Relaxed structures from a DFT study of Hf(OEt)4 adsorbed on α-cristobalite SiO2(101) with 2.4 OSiMe3 and 2.4 OH per nm²

They can include metastable forms and reference structures, such as a clean host or a free molecule. Learned potentials proposed many of the starting structures, and made any amorphous part.

A slab (C20H68HfO68Si36), relaxed in r2SCAN+rVV10 with the first 40 atoms held:
193
Lattice="12.8567 0 0 -2.0524 12.6918 0 0 0 36" pbc="T T F"
H 7.08 2.814 5
H 3.353 5.987 5
H -0.375 9.16 5
H 8.755 12.333 5
H 1.73 0.184 5.474
H 10.859 3.357 5.474
H 7.132 6.53 5.474
H 3.405 9.703 5.474
O 5.86 1.102 6.332
O 2.133 4.275 6.332
O 11.262 7.448 6.332
O 7.535 10.621 6.332
Si 6.589 2.542 6.355
Si 2.862 5.715 6.355
Si -0.866 8.888 6.355
Si 8.264 12.061 6.355
Si 2.254 0.294 6.843
O 9.267 0.518 6.773
Si 11.383 3.467 6.843
O 5.539 3.691 6.773
Si 7.656 6.64 6.843
O 1.812 6.864 6.773
Si 3.929 9.813 6.843
O 10.941 10.037 6.773
O 0 2.816 6.898
O 9.129 5.989 6.898
O 5.402 9.162 6.898
O 1.675 12.335 6.898
Si 5.232 0.017 7.345
O 2.383 1.84 7.29
Si 1.505 3.19 7.345
O 11.512 5.013 7.29
Si 10.634 6.363 7.345
O 7.785 8.186 7.29
Si 6.907 9.536 7.345
O 4.058 11.358 7.29
O 7.806 2.577 7.414
O 4.078 5.75 7.414
O 0.351 8.923 7.414
O 9.48 12.096 7.414
Si 9.101 1.723 7.836
Si 1.652 8.066 7.847
Si 10.778 11.24 7.841
O 10.412 2.668 7.866
Si 5.375 4.89 7.85
O 6.682 5.841 7.866
O 2.955 9.02 7.864
O -0.772 12.19 7.865
O 5.28 0.648 8.83
O 1.548 3.812 8.838
O 10.675 6.985 8.84
O 6.92 10.126 8.86
O 8.86 1.148 9.319
O 5.165 4.291 9.336
O 1.476 7.475 9.337
O 10.564 10.65 9.323
O 0.54 1.847 10.24
O 9.587 5.038 10.2
Si 4.9 0.189 10.326
Si 1.14 3.343 10.326
Si 10.248 6.509 10.322
O 5.92 8.216 10.349
O 2.245 11.383 10.271
Si 6.546 9.703 10.382
O 11.106 0.619 10.566
Si 9.61 1.183 10.744
O 7.349 3.73 10.723
O -0.059 10.18 10.654
Si 5.843 4.312 10.804
O 3.649 6.956 10.799
Si 2.139 7.512 10.811
Si -1.584 10.677 10.773
O 3.762 1.176 10.913
O 0.015 4.333 10.928
O 9.14 7.505 10.944
O 5.471 10.736 11.009
Si 12.553 0.884 11.233
O 6.198 0.281 11.274
O 2.415 3.406 11.309
Si 8.838 4.062 11.256
O 11.527 6.53 11.305
O 7.866 9.762 11.318
Si 1.407 10.437 11.286
O 9.674 2.683 11.364
O 5.917 5.81 11.404
Si 5.137 7.236 11.379
O 2.142 9.01 11.422
O -1.585 12.17 11.403
O 10.464 9.672 11.731
O 8.8 0.241 11.758
O 4.978 3.372 11.793
Si -0.079 5.662 11.847
O 1.268 6.547 11.763
Si 3.627 2.486 11.852
Si 9.083 8.843 11.853
Si 5.368 12.097 11.871
O 12.415 1.523 12.717
O 8.827 4.728 12.741
H 12.019 2.397 12.795
H 8.392 5.583 12.825
O 5.188 7.94 12.815
O 1.342 11.09 12.774
H 1.033 11.999 12.85
O 3.32 1.967 13.346
H 7.365 2.3 13.426
O -0.283 5.22 13.379
O 8.895 8.415 13.396
O 5.139 11.846 13.443
H 4.627 7.804 13.605
H 0.109 8.17 13.634
H 11.212 8.068 13.728
H 5.727 1.789 13.832
H 9.399 11.519 13.78
H 2.223 8.703 14.008
H 3.099 5.002 14.099
C 6.744 1.861 14.213
H 6.468 10.176 14.184
H 9.808 0.728 14.299
C -0.726 7.881 14.279
H 10.8 10.608 14.342
H 3.44 9.923 14.36
H 0.578 3.223 14.521
H 4.693 4.343 14.483
C 9.767 10.873 14.581
Si 7.413 0.203 14.723
Si 2.973 2.633 14.835
C 3.648 4.367 14.801
H 6.67 4.918 14.788
Si -0.536 6.096 14.776
C 2.876 9.091 14.794
Si 8.739 9.331 14.786
H 0.783 1.524 14.944
H 9.985 5.324 14.903
H 6.481 8.59 14.916
C 6.921 9.589 14.98
C 1.145 2.534 15.147
H 6.747 2.559 15.052
H -0.701 8.547 15.144
C 9.208 0.43 15.161
H 7.966 6.039 15.195
O 3.79 8.058 15.157
H 1.806 6.463 15.519
H 9.776 11.468 15.498
C 10.849 5.29 15.567
C 7.128 5.471 15.617
H 7.601 12.227 15.593
H 11.085 4.234 15.737
H 1.367 10.341 15.673
H 3.597 4.831 15.789
H 9.282 1.23 15.905
C 0.91 5.998 15.932
H 6.661 10.029 15.942
H 3.397 12.021 15.935
H 3.525 0.555 16.041
C 2.056 9.55 15.98
H 4.878 1.684 16.147
O 6.197 6.371 16.148
C 3.793 1.609 16.152
H 0.931 2.764 16.194
H 1.157 4.98 16.227
C 4.455 12.145 16.161
H 8.36 3.826 16.267
H 10.337 8.069 16.267
C 9.306 8.413 16.306
H 1.471 8.724 16.389
H 4.859 11.16 16.402
H 10.577 5.731 16.527
H 8.66 7.563 16.534
C 7.623 4.515 16.683
H 0.649 6.548 16.842
Hf 4.757 7.464 16.762
H 2.7 9.945 16.77
H 6.587 0.079 17.054
H 3.438 1.93 17.135
H 6.788 3.939 17.089
H 9.223 9.114 17.144
H 8.091 5.067 17.501
O 5.344 8.942 17.836
O 3.585 6.449 17.889
H 2.493 3.995 17.968
H 6.725 10.428 18.092
C 6.084 9.765 18.691
H 4.003 4.016 18.892
C 2.964 4.352 18.885
H 1.848 6.192 18.925
C 2.895 5.864 18.955
H 7.623 8.312 19.086
H 5.393 10.409 19.249
C 6.933 8.947 19.644
H 2.446 3.902 19.736
H 3.32 6.22 19.902
H 6.3 8.308 20.264
H 7.515 9.597 20.3

A slab (C20H68HfO68Si36), relaxed in r2SCAN+rVV10 with the first 40 atoms held:
193
Lattice="12.8567 0 0 -2.0524 12.6918 0 0 0 36" pbc="T T F"
H 7.08 2.814 5
H 3.353 5.987 5
H -0.375 9.16 5
H 8.755 12.333 5
H 1.73 0.184 5.474
H 10.859 3.357 5.474
H 7.132 6.53 5.474
H 3.405 9.703 5.474
O 5.86 1.102 6.332
O 2.133 4.275 6.332
O 11.262 7.448 6.332
O 7.535 10.621 6.332
Si 6.589 2.542 6.355
Si 2.862 5.715 6.355
Si -0.866 8.888 6.355
Si 8.264 12.061 6.355
Si 2.254 0.294 6.843
O 9.267 0.518 6.773
Si 11.383 3.467 6.843
O 5.539 3.691 6.773
Si 7.656 6.64 6.843
O 1.812 6.864 6.773
Si 3.929 9.813 6.843
O 10.941 10.037 6.773
O 0 2.816 6.898
O 9.129 5.989 6.898
O 5.402 9.162 6.898
O 1.675 12.335 6.898
Si 5.232 0.017 7.345
O 2.383 1.84 7.29
Si 1.505 3.19 7.345
O 11.512 5.013 7.29
Si 10.634 6.363 7.345
O 7.785 8.186 7.29
Si 6.907 9.536 7.345
O 4.058 11.358 7.29
O 7.806 2.577 7.414
O 4.078 5.75 7.414
O 0.351 8.923 7.414
O 9.48 12.096 7.414
Si 9.101 1.723 7.836
Si 5.375 4.891 7.849
Si 1.652 8.066 7.846
Si 10.778 11.24 7.842
O 10.412 2.668 7.866
O 6.682 5.841 7.866
O 2.955 9.02 7.864
O -0.772 12.19 7.865
O 5.274 0.647 8.83
O 1.549 3.81 8.839
O 10.673 6.987 8.84
O 6.921 10.123 8.86
O 8.862 1.145 9.319
O 5.164 4.293 9.334
O 1.476 7.473 9.336
O 10.568 10.649 9.326
O 0.537 1.845 10.24
O 9.592 5.038 10.199
Si 4.896 0.183 10.326
Si 1.14 3.34 10.327
Si 10.25 6.511 10.323
O 2.239 11.378 10.268
O 5.921 8.21 10.353
Si 6.544 9.698 10.379
O 11.106 0.615 10.571
Si 9.609 1.179 10.745
O 7.352 3.731 10.712
O -0.062 10.171 10.668
Si 5.845 4.309 10.799
O 3.65 6.949 10.794
Si 2.142 7.509 10.809
Si -1.586 10.675 10.778
O 3.758 1.165 10.921
O 0.018 4.331 10.931
O 9.142 7.505 10.952
O 5.465 10.731 10.996
Si 12.553 0.882 11.236
O 6.196 0.275 11.27
O 2.416 3.398 11.311
Si 8.84 4.061 11.251
O 11.531 6.531 11.303
O 7.862 9.762 11.316
Si 1.408 10.431 11.289
O 9.672 2.679 11.363
O 5.917 5.804 11.408
Si 5.135 7.229 11.379
O 2.148 9.006 11.421
O -1.582 12.169 11.405
O 10.456 9.676 11.739
O 8.798 0.235 11.757
O 4.983 3.363 11.782
Si -0.076 5.662 11.848
O 1.271 6.545 11.763
Si 3.631 2.481 11.852
Si 9.075 8.845 11.859
Si 5.366 12.088 11.864
O 12.419 1.524 12.718
O 8.824 4.727 12.735
H 12.019 2.396 12.794
H 8.393 5.586 12.812
O 5.177 7.933 12.817
O 1.353 11.083 12.778
H 1.038 11.99 12.857
O 3.337 1.978 13.356
H 7.388 2.245 13.353
O -0.281 5.225 13.381
O 8.87 8.42 13.401
O 5.136 11.822 13.432
H 4.621 7.781 13.607
H 0.096 8.175 13.624
H 11.198 8.079 13.722
H 5.734 1.807 13.778
H 9.329 11.517 13.793
H 2.973 5.056 13.941
H 2.22 8.658 14.033
C 6.755 1.853 14.152
H 6.406 10.147 14.25
H 4.608 4.493 14.321
C -0.739 7.89 14.271
H 9.774 0.699 14.413
H 3.43 9.885 14.385
H 10.743 10.628 14.355
H 0.555 3.201 14.529
C 9.707 10.879 14.596
Si 7.361 0.188 14.711
C 3.568 4.48 14.656
H 6.674 4.882 14.706
Si 2.979 2.72 14.807
Si -0.553 6.106 14.773
C 2.867 9.053 14.821
Si 8.703 9.321 14.8
H 9.969 5.331 14.871
H 6.46 8.541 14.939
H 0.843 1.515 14.951
H 6.788 2.574 14.97
C 6.882 9.547 15.023
C 1.162 2.541 15.148
H 7.952 6.024 15.116
H -0.71 8.557 15.135
C 9.135 0.383 15.24
O 3.783 8.028 15.195
C 10.826 5.294 15.543
C 7.139 5.423 15.54
H 9.708 11.475 15.511
H 3.51 4.983 15.623
H 1.77 6.486 15.561
H 11.063 4.238 15.708
H 1.35 10.303 15.685
H 7.501 12.162 15.663
H 3.262 12.039 15.782
C 0.876 5.998 15.948
H 9.183 1.159 16.011
C 2.038 9.515 16
H 6.628 9.95 16.004
H 4.946 1.928 16.143
H 8.43 3.798 16.12
O 6.2 6.286 16.117
C 4.302 12.15 16.088
H 3.594 0.795 16.236
C 3.861 1.854 16.197
H 0.95 2.762 16.198
H 1.129 4.97 16.203
H 10.331 8.07 16.259
C 9.295 8.395 16.305
H 1.453 8.689 16.408
H 4.68 11.16 16.351
H 10.545 5.728 16.503
H 8.665 7.53 16.524
C 7.68 4.452 16.568
Hf 4.753 7.343 16.762
H 2.676 9.915 16.792
H 0.601 6.506 16.878
H 6.379 0.077 16.988
H 6.872 3.838 16.971
H 3.539 2.301 17.141
H 9.202 9.082 17.153
H 8.145 4.993 17.395
O 3.604 6.234 17.825
O 5.376 8.732 17.942
H 2.529 4.505 17.966
H 6.523 11.178 18.099
H 4.934 3.983 18.406
C 3.144 5.163 18.596
H 7.174 8.904 18.907
C 6.137 9.252 19.001
C 6.097 10.767 19.016
H 5.068 11.12 19.1
C 4.295 4.379 19.197
H 2.49 5.549 19.387
H 3.925 3.541 19.792
H 4.902 5.02 19.839
H 5.747 8.86 19.949
H 6.669 11.151 19.863

A slab (C20H68HfO68Si36), relaxed in r2SCAN+rVV10 with the first 40 atoms held:
193
Lattice="12.8567 0 0 -2.0524 12.6918 0 0 0 36" pbc="T T F"
H 7.08 2.814 5
H 3.353 5.987 5
H -0.375 9.16 5
H 8.755 12.333 5
H 1.73 0.184 5.474
H 10.859 3.357 5.474
H 7.132 6.53 5.474
H 3.405 9.703 5.474
O 5.86 1.102 6.332
O 2.133 4.275 6.332
O 11.262 7.448 6.332
O 7.535 10.621 6.332
Si 6.589 2.542 6.355
Si 2.862 5.715 6.355
Si -0.866 8.888 6.355
Si 8.264 12.061 6.355
Si 2.254 0.294 6.843
O 9.267 0.518 6.773
Si 11.383 3.467 6.843
O 5.539 3.691 6.773
Si 7.656 6.64 6.843
O 1.812 6.864 6.773
Si 3.929 9.813 6.843
O 10.941 10.037 6.773
O 0 2.816 6.898
O 9.129 5.989 6.898
O 5.402 9.162 6.898
O 1.675 12.335 6.898
Si 5.232 0.017 7.345
O 2.383 1.84 7.29
Si 1.505 3.19 7.345
O 11.512 5.013 7.29
Si 10.634 6.363 7.345
O 7.785 8.186 7.29
Si 6.907 9.536 7.345
O 4.058 11.358 7.29
O 7.806 2.577 7.414
O 4.078 5.75 7.414
O 0.351 8.923 7.414
O 9.48 12.096 7.414
Si 9.107 1.72 7.846
Si 5.375 4.895 7.838
Si 1.647 8.069 7.835
O 10.409 2.676 7.865
O 6.683 5.843 7.866
O 2.958 9.014 7.865
Si 10.778 11.235 7.854
O -0.772 12.187 7.865
O 5.264 0.64 8.837
O 10.667 6.989 8.836
O 6.959 10.162 8.833
O 1.524 3.778 8.863
O 8.94 1.121 9.334
O 5.146 4.305 9.318
O 1.412 7.486 9.316
O 10.582 10.643 9.346
O 5.929 8.187 10.21
O 2.103 11.385 10.194
Si 4.822 0.162 10.313
O 0.497 1.872 10.332
O 9.67 5.049 10.283
Si 10.283 6.545 10.339
Si 6.523 9.686 10.31
Si 1.138 3.353 10.382
O 7.383 3.808 10.623
O 3.65 6.947 10.59
Si 2.152 7.52 10.745
O 11.095 0.604 10.84
Si 9.583 1.154 10.817
Si 5.865 4.325 10.76
O -0.117 10.074 10.781
Si -1.619 10.674 10.826
O 3.72 1.166 10.929
O 9.165 7.55 10.937
O 5.379 10.674 10.876
O 0.058 4.385 11.003
Si 5.109 7.224 11.222
O 6.099 0.186 11.296
O 2.446 3.404 11.337
Si 8.839 4.074 11.273
O 11.583 6.615 11.285
O 7.778 9.755 11.315
Si 1.388 10.405 11.272
Si 12.591 0.905 11.389
O 9.586 2.655 11.422
O 5.89 5.821 11.388
O 2.221 9.022 11.354
O -1.533 12.176 11.414
O 8.693 0.185 11.748
O 5.053 3.334 11.729
O 1.331 6.581 11.75
O 10.344 9.761 11.815
Si 5.291 11.99 11.813
Si 3.679 2.494 11.853
Si -0.046 5.74 11.873
Si 9.002 8.864 11.875
O 5.012 7.869 12.707
O -0.18 1.633 12.811
O 8.741 4.704 12.768
H 8.354 5.582 12.847
H 4.637 8.751 12.801
O 1.438 11.061 12.759
H 1.066 11.944 12.858
H -0.115 8.586 13.26
O 5.075 11.521 13.336
O 3.533 2.047 13.395
O 8.686 8.385 13.368
O -0.259 5.488 13.452
H 12.129 1.59 13.62
H 7.624 1.892 13.604
H 11.145 8.139 13.848
H 5.921 1.589 13.934
H 4.186 5.119 13.88
C -0.661 8.212 14.129
H 9.707 2.411 14.226
H 1.2 3.887 14.205
H 2.412 7.059 14.151
C 6.927 1.492 14.346
H 5.538 4.13 14.431
H 10.805 3.753 14.525
H 6.169 9.604 14.541
H 7.708 12.61 14.525
H -0.873 11.207 14.597
C 4.514 4.433 14.665
Si 0.026 6.581 14.685
Si 5.262 12.404 14.739
Si 3.419 2.929 14.81
H 1.129 2.295 14.905
Si 8.228 8.259 14.95
H -0.572 8.963 14.913
H 0.336 12.469 14.85
C 10.372 2.852 14.974
C 1.616 3.27 15
H 7.486 5.902 15.011
H 9.248 5.991 15.022
C 1.842 6.792 15.043
H 5.786 7.962 15.032
O 11.42 1.93 15.243
H 6.998 2.127 15.232
C 6.465 8.796 15.21
C 7.026 12.254 15.303
C 8.341 6.46 15.406
C -0.366 11.801 15.366
H 2.291 5.899 15.477
H 7.297 11.229 15.549
H 4.532 4.994 15.604
H 9.567 10.271 15.592
H 3.042 11.78 15.579
H 1.96 7.606 15.767
H 1.114 10.3 15.8
H 1.353 3.698 15.967
H 8.776 3.864 16.006
C 9.392 9.272 16
C 4.062 11.667 15.951
O -1.314 12.585 16.04
H 10.96 5.937 16.14
H 10.36 8.781 16.108
H 4.254 10.598 16.074
H 9.257 0.165 16.195
H 4.955 1.5 16.191
C 9.6 3.187 16.233
C -0.81 5.948 16.222
H 6.327 9.14 16.239
C 3.952 1.912 16.276
C 0.378 10.904 16.333
H 3.255 1.094 16.475
H -0.482 4.934 16.462
H 8.333 6.338 16.492
H 9.186 2.284 16.686
Hf 12.343 1.124 16.779
H -0.321 10.24 16.847
H 4.118 12.138 16.935
H 10.247 3.676 16.967
H 8.968 9.391 17.001
H -0.547 6.587 17.07
H 0.9 11.499 17.086
H 3.936 2.567 17.154
O 11.094 0.196 17.901
O 0.341 2.407 17.935
H 1.79 4.681 18.057
H 7.887 11.217 18.092
H 10.273 10.643 18.641
C 8.51 11.877 18.71
H 2.104 2.37 18.971
C 1.121 2.859 19.009
C 1.289 4.365 18.974
H 0.317 4.858 19.018
C 9.61 11.084 19.388
H 7.852 12.333 19.46
H 1.888 4.699 19.825
H 0.646 2.559 19.952
H 9.191 10.28 19.997
H 10.203 11.734 20.034

A slab (C20H68HfO68Si36), relaxed in r2SCAN+rVV10 with the first 40 atoms held:
193
Lattice="12.8567 0 0 -2.0524 12.6918 0 0 0 36" pbc="T T F"
H 7.08 2.814 5
H 3.353 5.987 5
H -0.375 9.16 5
H 8.755 12.333 5
H 1.73 0.184 5.474
H 10.859 3.357 5.474
H 7.132 6.53 5.474
H 3.405 9.703 5.474
O 5.86 1.102 6.332
O 2.133 4.275 6.332
O 11.262 7.448 6.332
O 7.535 10.621 6.332
Si 6.589 2.542 6.355
Si 2.862 5.715 6.355
Si -0.866 8.888 6.355
Si 8.264 12.061 6.355
Si 2.254 0.294 6.843
O 9.267 0.518 6.773
Si 11.383 3.467 6.843
O 5.539 3.691 6.773
Si 7.656 6.64 6.843
O 1.812 6.864 6.773
Si 3.929 9.813 6.843
O 10.941 10.037 6.773
O 0 2.816 6.898
O 9.129 5.989 6.898
O 5.402 9.162 6.898
O 1.675 12.335 6.898
Si 5.232 0.017 7.345
O 2.383 1.84 7.29
Si 1.505 3.19 7.345
O 11.512 5.013 7.29
Si 10.634 6.363 7.345
O 7.785 8.186 7.29
Si 6.907 9.536 7.345
O 4.058 11.358 7.29
O 7.806 2.577 7.414
O 4.078 5.75 7.414
O 0.351 8.923 7.414
O 9.48 12.096 7.414
Si 9.107 1.72 7.847
Si 5.373 4.893 7.839
Si 1.648 8.07 7.833
O 10.41 2.674 7.864
O 6.682 5.841 7.867
O 2.958 9.015 7.865
Si 10.777 11.234 7.853
O -0.774 12.188 7.866
O 5.277 0.637 8.84
O 10.697 6.999 8.829
O 6.961 10.158 8.837
O 1.498 3.77 8.865
O 8.935 1.131 9.337
O 5.125 4.305 9.317
O 1.414 7.487 9.313
O 10.582 10.627 9.338
O 9.658 5.045 10.206
O 5.894 8.207 10.21
O 2.08 11.41 10.199
Si 4.82 0.178 10.317
Si 10.273 6.537 10.315
Si 6.516 9.694 10.316
O 0.485 1.893 10.404
Si 1.125 3.373 10.394
O 7.365 3.797 10.583
O 3.636 6.936 10.614
Si 2.145 7.531 10.746
O 11.09 0.622 10.826
Si 9.581 1.181 10.82
Si 5.856 4.33 10.754
O -0.118 10.059 10.788
Si -1.625 10.645 10.821
O 3.723 1.204 10.909
O 9.137 7.54 10.879
O 5.389 10.702 10.884
O 0.047 4.404 11.021
Si 8.821 4.096 11.219
Si 5.101 7.227 11.227
O 6.08 0.184 11.325
O 2.452 3.451 11.318
O 11.536 6.6 11.313
O 2.232 9.038 11.341
O 7.764 9.736 11.333
Si 1.385 10.414 11.273
Si 12.581 0.878 11.412
O 9.577 2.687 11.415
O 5.901 5.831 11.368
O -1.548 12.148 11.405
O 5.048 3.358 11.749
O 1.296 6.618 11.75
O 8.685 0.222 11.756
Si 3.666 2.525 11.843
O 10.335 9.727 11.803
Si 5.296 12.011 11.831
Si -0.065 5.758 11.893
Si 8.993 8.826 11.857
O 8.695 4.809 12.673
H 8.326 5.698 12.693
O 5.02 7.86 12.717
H 4.649 8.742 12.825
O 1.437 11.063 12.764
O 12.591 1.519 12.888
H 1.121 11.968 12.858
H -0.01 8.614 13.242
O 8.703 8.284 13.335
O 3.459 2.058 13.369
O 5.115 11.54 13.36
O -0.238 5.517 13.477
H 12.564 0.988 13.706
H 7.722 1.936 13.744
H 11.242 8.227 13.847
H 6.014 1.568 14
H 4.186 5.056 14.039
H 2.484 6.993 14.097
C -0.56 8.269 14.119
H -1.202 11.313 14.153
H 1.862 0.055 14.387
C 7.01 1.482 14.44
H 10.28 2.142 14.41
H 1.192 3.881 14.412
H 7.827 12.554 14.354
H 9.596 3.764 14.458
H 5.531 4.023 14.526
H 6.263 9.577 14.598
H 11.324 3.524 14.737
Si 0.092 6.626 14.686
Si 3.403 2.825 14.85
C 4.512 4.324 14.781
Si 5.397 12.393 14.767
C 10.332 3.106 14.918
Si 8.291 8.169 14.934
H -0.439 9.027 14.893
C -0.88 12.056 14.893
H 7.569 5.801 15.015
H 9.326 5.91 15.047
C 1.918 6.799 15.01
H 5.838 7.922 15.008
H 1.045 2.308 15.172
C 1.624 3.235 15.176
C 6.54 8.727 15.222
C 7.205 12.268 15.206
O 0.036 0.109 15.317
H 7.027 2.077 15.357
C 8.41 6.375 15.414
H 9.695 10.161 15.435
H 2.345 5.922 15.496
H 7.494 11.264 15.514
H 4.161 0.63 15.684
H 2.071 7.654 15.678
H 0.7 10.84 15.707
H 3.306 11.479 15.7
H 4.542 4.829 15.751
C 9.479 9.208 15.927
H 9.484 0.255 16.034
C 3.999 1.609 16.135
H 10.426 8.693 16.088
C -0.183 11.379 16.056
C 4.328 11.6 16.067
H 1.497 3.708 16.154
C -0.728 6.03 16.248
H 11.041 6.09 16.208
H 6.421 9.019 16.27
H 4.704 10.608 16.321
C 10.066 2.946 16.394
H -0.459 4.991 16.448
H 8.388 6.273 16.503
H -0.854 10.666 16.543
H 4.94 1.916 16.593
H 9.057 2.55 16.569
H 0.145 12.114 16.796
H 3.257 1.486 16.926
H 10.129 3.909 16.913
H 9.055 9.44 16.907
O 10.998 2.066 16.981
H 4.289 12.195 16.983
Hf 12.317 0.704 17.121
H -0.391 6.633 17.096
H 7.077 10.943 17.896
O 0.952 1.438 18.095
O 9.573 11.929 18.151
H 2.284 2.955 18.406
H -0.035 3.896 18.568
C 1.491 2.419 18.944
C 7.344 11.357 18.87
H 7.044 12.407 18.886
H 9.134 10.174 19.089
C 8.835 11.23 19.114
C 0.435 3.397 19.418
H 6.78 10.823 19.639
H 1.964 1.922 19.8
H -0.346 2.878 19.978
H 0.877 4.157 20.065
H 9.088 11.61 20.111

A slab (C12H48O64Si36), relaxed in r2SCAN+rVV10 with the first 40 atoms held:
160
Lattice="12.8567 0 0 -2.0524 12.6918 0 0 0 29" pbc="T T F"
H 7.08 2.814 5
H 3.353 5.987 5
H -0.375 9.16 5
H 8.755 12.333 5
H 1.73 0.184 5.474
H 10.859 3.357 5.474
H 7.132 6.53 5.474
H 3.405 9.703 5.474
O 5.86 1.102 6.332
O 2.133 4.275 6.332
O 11.262 7.448 6.332
O 7.535 10.621 6.332
Si 6.589 2.542 6.355
Si 2.862 5.715 6.355
Si -0.866 8.888 6.355
Si 8.264 12.061 6.355
Si 2.254 0.294 6.843
O 9.267 0.518 6.773
Si 11.383 3.467 6.843
O 5.539 3.691 6.773
Si 7.656 6.64 6.843
O 1.812 6.864 6.773
Si 3.929 9.813 6.843
O 10.941 10.037 6.773
O 0 2.816 6.898
O 9.129 5.989 6.898
O 5.402 9.162 6.898
O 1.675 12.335 6.898
Si 5.232 0.017 7.345
O 2.383 1.84 7.29
Si 1.505 3.19 7.345
O 11.512 5.013 7.29
Si 10.634 6.363 7.345
O 7.785 8.186 7.29
Si 6.907 9.536 7.345
O 4.058 11.358 7.29
O 7.806 2.577 7.414
O 4.078 5.75 7.414
O 0.351 8.923 7.414
O 9.48 12.096 7.414
Si 9.102 1.722 7.84
Si 5.376 4.891 7.849
Si 1.648 8.068 7.841
Si 10.778 11.237 7.849
O 10.412 2.669 7.866
O 6.681 5.844 7.866
O 2.957 9.015 7.866
O -0.773 12.19 7.866
O 5.276 0.64 8.834
O 1.54 3.802 8.845
O 10.681 6.985 8.835
O 6.934 10.149 8.846
O 8.872 1.147 9.326
O 5.181 4.296 9.337
O 1.421 7.492 9.327
O 10.583 10.642 9.337
O 9.595 5.062 10.242
Si 4.848 0.197 10.324
O 0.48 1.886 10.28
Si 1.116 3.369 10.343
Si 10.248 6.54 10.323
O 5.877 8.236 10.286
Si 6.516 9.718 10.346
O 2.148 11.409 10.25
O 11.08 0.6 10.648
O 3.624 6.944 10.665
Si 9.584 1.184 10.771
O 7.355 3.771 10.766
Si 5.844 4.332 10.813
Si 2.127 7.529 10.777
O -0.097 10.122 10.763
Si -1.61 10.677 10.812
O 3.731 1.214 10.893
O 0.011 4.392 10.928
O 9.132 7.559 10.892
O 5.415 10.739 10.944
O 6.127 0.256 11.303
Si 12.54 0.891 11.28
O 2.389 3.423 11.332
Si 8.85 4.084 11.299
O 11.521 6.591 11.312
Si 5.087 7.237 11.288
O 7.795 9.771 11.328
Si 1.396 10.431 11.304
O 9.659 2.686 11.38
O 5.892 5.842 11.397
O 2.2 9.03 11.384
O -1.568 12.187 11.398
O 8.731 0.252 11.764
O 4.969 3.392 11.788
O 1.269 6.597 11.766
O 10.375 9.734 11.787
Si 3.617 2.51 11.855
Si -0.085 5.719 11.851
Si 9.02 8.855 11.853
Si 5.32 12.076 11.854
O 12.442 1.497 12.78
O 8.87 4.725 12.792
O 5.002 7.839 12.791
O 1.412 11.068 12.797
H 12.048 2.366 12.898
H 8.51 5.611 12.908
H 4.604 8.706 12.914
H 1.064 11.958 12.915
O 3.355 1.99 13.356
O -0.287 5.302 13.388
O 8.757 8.338 13.354
O 5.109 11.686 13.397
H 7.445 2.048 13.596
H -0.011 8.331 13.651
H 5.727 1.733 13.837
H 11.116 8.038 13.828
H 3.564 5.016 14.053
H 9.075 11.35 14.085
C 6.706 1.663 14.306
C -0.779 7.947 14.329
H 0.769 3.476 14.404
H 6.217 9.892 14.382
H 5.034 4.179 14.545
H 10.509 10.456 14.581
H 9.588 0.421 14.816
Si 3.092 2.706 14.844
C 3.985 4.341 14.804
Si -0.357 6.195 14.797
Si 8.512 9.05 14.847
C 9.464 10.652 14.831
Si 5.113 12.615 14.786
H 0.823 1.816 14.995
H 2.055 6.706 14.987
H 6.213 8.245 15.013
C 1.26 2.81 15.112
C 6.685 9.226 15.106
H 6.725 2.329 15.171
H -0.781 8.601 15.204
H 10.291 5.235 15.343
C 8.862 0.039 15.539
H 2.943 11.661 15.47
C 1.293 6.292 15.651
H 3.949 4.857 15.765
C 11.262 5.28 15.84
H 9.437 11.158 15.798
C 3.936 11.73 15.919
H 7.181 11.787 15.93
H 11.613 4.253 15.967
H 1.651 5.338 16.029
H 3.326 0.614 16.144
H 1.038 3.157 16.124
H 8.662 6.932 16.115
H 6.477 9.605 16.109
H 4.298 10.711 16.072
H 4.835 1.53 16.203
C 3.752 1.619 16.199
H 10.196 7.801 16.216
C 9.116 7.923 16.194
H 8.824 0.753 16.367
H 1.197 6.975 16.501
H 11.126 5.714 16.831
H 3.84 12.205 16.896
H 3.447 2.046 17.159
H 8.808 8.344 17.156

The free adsorbate (C8H20HfO4), relaxed in r2SCAN+rVV10:
33
C8H20HfO4
Hf -0.008 0.448 -0.46
C 2.033 1.705 2.591
C 1.712 2.555 1.377
O 0.972 1.836 0.434
H 2.603 2.277 3.327
H 1.113 1.354 3.062
H 2.624 0.835 2.299
H 1.141 3.442 1.679
H 2.638 2.911 0.909
C -1.207 -2.796 1.494
C -1.731 -1.384 1.675
O -1.072 -0.484 0.834
H -0.14 -2.838 1.718
H -1.354 -3.127 0.465
H -1.729 -3.488 2.158
H -1.598 -1.063 2.716
H -2.807 -1.351 1.462
C -3.212 2.438 -1.81
C -2.029 1.933 -2.614
O -1.134 1.225 -1.809
H -3.743 1.603 -1.35
H -2.876 3.11 -1.018
H -3.91 2.982 -2.451
H -1.504 2.777 -3.08
H -2.376 1.28 -3.424
C 2.274 -2.898 -0.826
C 2.169 -1.693 -1.74
O 1.222 -0.781 -1.267
H 2.574 -2.59 0.177
H 1.312 -3.407 -0.755
H 3.014 -3.606 -1.206
H 3.143 -1.193 -1.818
H 1.887 -2.011 -2.752
